Relaxed structures: F-43m GaSb(110) on R-3m RbHoSe2(10-14)

3 cells of GaSb(110) on 2 of RbHoSe2(10-14), with [1-10] along [1-210]; the film is strained by +1.0% and −3.3% in the plane and +0.3% along its normal. The learned potential PET-MAD placed the film on the substrate, for up to three pairs of terminations. DFT then relaxed up to 6 Å on each side of the interface, with the rest of the substrate held and the rest of the film rigid, and the same atoms of each slab alone.

The interface (33 Ga, 12 Ho, 12 Rb, 33 Sb and 24 Se atoms), relaxed in r2SCAN+rVV10:
114
Lattice="4.1762 0 0 0 18.5086 0 0 0 56" pbc="T T F"
Se 0.002 2.468 7.532
Rb 2.094 8.978 7.521
Se 0.002 11.722 7.532
Rb 2.094 18.232 7.521
Ho 2.086 4.283 8.019
Se 0 6.285 7.981
Ho 2.086 13.538 8.019
Se 0 15.54 7.981
Rb 0.001 1.654 10.848
Se 2.087 4.351 10.779
Rb 0.001 10.908 10.848
Se 2.087 13.605 10.779
Ho 4.174 6.362 10.865
Ho 4.174 15.616 10.865
Se 2.087 8.289 11.074
Se 2.087 17.543 11.074
Se 0 6.275 13.775
Se 0 15.529 13.775
Rb 2.088 3.6 13.996
Ho 2.088 8.228 13.996
Rb 2.088 12.855 13.996
Ho 2.088 17.482 13.996
Se 0 0.926 14.216
Se 0 10.18 14.216
Se 2.088 8.159 16.862
Se 2.088 17.414 16.862
Ho 0 0.858 17.083
Rb 0 5.485 17.083
Ho 0 10.112 17.083
Rb 0 14.739 17.083
Se 2.088 2.811 17.303
Se 2.088 12.065 17.303
Se 0.001 0.779 19.949
Se 0 10.061 19.944
Rb 2.089 7.405 20.127
Ho 2.089 2.755 20.182
Ho 2.088 11.96 20.165
Se 0.001 4.689 20.267
Rb 2.089 16.634 20.289
Se 0 13.963 20.535
Se 2.088 11.746 22.973
Se 2.089 2.822 23.051
Ho 0.001 4.818 23.056
Rb 0.001 0.205 23.227
Se 2.088 6.634 23.307
Ho 0 13.586 23.328
Rb 0 9.168 23.517
Se 2.088 15.418 24.07
Sb 4.175 5.244 26.324
Sb 4.174 11.785 26.263
Ga 2.088 16.292 26.451
Sb 0 17.844 26.48
Ga 2.086 10.418 26.975
Ga 2.087 3.917 27.09
Ga 4.175 6.77 28.524
Sb 2.087 8.385 28.627
Sb 2.087 14.586 28.551
Ga 4.175 13.014 28.667
Ga 4.176 0.493 28.772
Sb 2.087 2.054 28.86
Sb 4.175 5.329 30.794
Sb 4.175 11.457 30.815
Ga 2.087 15.977 30.812
Ga 2.087 3.739 30.88
Ga 2.087 9.872 30.857
Sb 4.175 17.537 30.92
Ga 0 0.606 33.016
Sb 2.087 2.181 33.016
Ga 0 6.775 33.016
Sb 2.087 8.351 33.016
Ga 0 12.945 33.016
Sb 2.087 14.52 33.016
Ga 2.088 3.69 35.183
Sb 4.175 5.266 35.183
Ga 2.088 9.86 35.183
Sb 4.175 11.436 35.183
Ga 2.088 16.029 35.183
Sb 4.175 17.605 35.183
Ga 0 0.606 37.35
Sb 2.087 2.181 37.35
Ga 0 6.775 37.35
Sb 2.087 8.351 37.35
Ga 0 12.945 37.35
Sb 2.087 14.52 37.35
Ga 2.088 3.69 39.518
Sb 4.175 5.266 39.517
Ga 2.088 9.86 39.518
Sb 4.175 11.436 39.517
Ga 2.088 16.029 39.518
Sb 4.175 17.605 39.517
Ga 0 0.606 41.685
Sb 2.087 2.181 41.685
Ga 0 6.775 41.685
Sb 2.087 8.351 41.685
Ga 0 12.945 41.685
Sb 2.087 14.52 41.685
Ga 2.089 3.704 43.832
Ga 2.089 9.874 43.832
Ga 2.089 16.044 43.832
Sb 0.001 5.289 43.872
Sb 0.001 11.459 43.872
Sb 0.001 17.628 43.872
Sb 2.087 2.167 45.978
Sb 2.087 8.336 45.978
Sb 2.087 14.506 45.978
Ga 0.002 0.571 46.12
Ga 0.002 6.741 46.12
Ga 0.002 12.911 46.12
Ga 2.083 4.157 47.661
Ga 2.083 10.326 47.661
Ga 2.083 16.496 47.661
Sb 4.171 5.475 48.468
Sb 4.171 11.645 48.468
Sb 4.171 17.814 48.468

The strained slab of F-43m GaSb(110) alone (33 Ga and 33 Sb atoms), relaxed in r2SCAN+rVV10:
66
Lattice="4.1762 0 0 0 18.5086 0 0 0 35.84" pbc="T T F"
Sb 4.171 5.501 6.797
Sb 4.17 11.671 6.796
Sb 4.17 17.841 6.797
Ga 2.082 4.178 7.597
Ga 2.082 10.348 7.598
Ga 2.081 16.518 7.598
Ga 4.173 0.593 9.153
Ga 4.173 6.763 9.152
Ga 4.173 12.932 9.152
Sb 2.085 2.186 9.284
Sb 2.085 8.355 9.284
Sb 2.084 14.524 9.284
Ga 2.084 3.727 11.44
Sb 4.172 5.312 11.392
Ga 2.084 9.897 11.44
Sb 4.171 11.481 11.392
Ga 2.084 16.066 11.44
Sb 4.172 17.651 11.392
Ga 4.173 0.628 13.587
Sb 2.084 2.204 13.587
Ga 4.173 6.798 13.587
Sb 2.084 8.373 13.587
Ga 4.173 12.967 13.587
Sb 2.084 14.543 13.587
Ga 2.085 3.713 15.755
Sb 4.172 5.289 15.754
Ga 2.085 9.882 15.755
Sb 4.172 11.458 15.754
Ga 2.085 16.052 15.755
Sb 4.172 17.628 15.754
Ga 4.173 0.628 17.922
Sb 2.084 2.204 17.922
Ga 4.173 6.798 17.922
Sb 2.084 8.373 17.922
Ga 4.173 12.967 17.922
Sb 2.084 14.543 17.922
Ga 2.085 3.713 20.089
Sb 4.172 5.289 20.089
Ga 2.085 9.882 20.089
Sb 4.172 11.458 20.089
Ga 2.085 16.052 20.089
Sb 4.172 17.628 20.089
Ga 4.173 0.628 22.257
Sb 2.084 2.204 22.256
Ga 4.173 6.798 22.257
Sb 2.084 8.373 22.256
Ga 4.173 12.967 22.257
Sb 2.084 14.543 22.256
Ga 2.087 3.727 24.404
Sb 4.174 5.311 24.444
Ga 2.087 9.896 24.404
Sb 4.174 11.481 24.444
Ga 2.087 16.066 24.404
Sb 4.174 17.651 24.444
Sb 2.084 2.189 26.55
Sb 2.084 8.359 26.55
Sb 2.084 14.528 26.55
Ga 4.175 0.594 26.692
Ga 4.175 6.763 26.692
Ga 4.175 12.933 26.692
Ga 2.08 4.179 28.233
Ga 2.08 10.349 28.233
Ga 2.08 16.518 28.233
Sb 4.168 5.497 29.04
Sb 4.168 11.667 29.04
Sb 4.168 17.837 29.04
